Relaxed surfaces of MgPd2Pb2 (P-3m1)

Miller indices refer to the conventional cell with roughly a = 4.6 Å, c = 5.7 Å. A slab's termination, or an adsorbate's site, needn't be the most stable one. Unless it was free, the lattice is the bulk crystal's, which may come from another functional.

A (0001) slab (2 Mg, 4 Pb and 4 Pd atoms), relaxed in RPBE:
10
Lattice="4.7051 0 0 -2.3526 4.0748 0 0 0 24.5259" pbc="T T F"
Pb 0 2.717 7.223
Pd 2.353 1.358 8.394
Mg 0 0 9.147
Pd 0 2.717 10.109
Pb 2.353 1.358 11.2
Pb 0 2.717 13.326
Pd 2.353 1.358 14.417
Mg 0 0 15.378
Pd 0 2.717 16.132
Pb 2.353 1.358 17.303

A (0001) slab with H added as an adsorbate (1 H, 6 Mg, 12 Pb and 12 Pd atoms), relaxed in RPBE with the first 15 atoms held:
31
Lattice="0 8.1495 0 -7.0577 4.0748 0 0 0 24.5259" pbc="T T F"
Pb -4.705 2.717 5.973
Pb 0 2.717 5.973
Pb -2.353 6.791 5.973
Pd -2.353 1.358 7.144
Pd -4.705 5.433 7.144
Pd 0 5.433 7.144
Mg 0 0 7.897
Mg -2.353 4.075 7.897
Mg -4.705 8.15 7.897
Pd -4.705 2.717 8.859
Pd 0 2.717 8.859
Pd -2.353 6.791 8.859
Pb -2.353 1.358 9.95
Pb -4.705 5.433 9.95
Pb 0 5.433 9.95
Pb -7.033 6.777 11.993
Pb -2.379 6.814 12.02
Pb -4.738 10.877 12.02
Pd -2.364 1.386 13.165
Pd -4.709 5.435 13.215
Pd -0.03 5.429 13.165
Mg -0.017 0.025 14.081
Mg -2.357 4.077 14.056
Mg -4.735 8.152 14.081
Pd -0.032 2.735 14.83
Pd -2.377 6.808 14.815
Pd -4.732 10.879 14.815
Pb -4.593 5.368 16.128
Pb -0.021 5.526 16.051
Pb -2.443 9.48 16.051
H -6.71 6.59 16.405

A (0001) slab with CO added as an adsorbate (1 C, 6 Mg, 1 O, 12 Pb and 12 Pd atoms), relaxed in RPBE with the first 15 atoms held:
32
Lattice="0 8.1495 0 -7.0577 4.0748 0 0 0 24.5259" pbc="T T F"
Pb -4.705 2.717 5.973
Pb 0 2.717 5.973
Pb -2.353 6.791 5.973
Pd -2.353 1.358 7.144
Pd -4.705 5.433 7.144
Pd 0 5.433 7.144
Mg 0 0 7.897
Mg -2.353 4.075 7.897
Mg -4.705 8.15 7.897
Pd -4.705 2.717 8.859
Pd 0 2.717 8.859
Pd -2.353 6.791 8.859
Pb -2.353 1.358 9.95
Pb -4.705 5.433 9.95
Pb 0 5.433 9.95
Pb -7.055 6.792 12.005
Pb -2.352 6.791 12.005
Pb -4.703 2.717 12.074
Pd -2.368 1.369 13.253
Pd -4.703 5.411 13.256
Pd -7.037 9.52 13.253
Mg -7.016 4.052 14.045
Mg -2.389 4.052 14.044
Mg -4.703 8.196 14.046
Pd -7.054 6.792 14.797
Pd -2.351 6.792 14.797
Pd -4.702 2.717 15.023
Pb -2.07 1.198 16.118
Pb -0.278 5.272 16.118
Pb -4.703 5.755 16.119
C -4.703 2.715 16.95
O -4.704 2.715 18.117
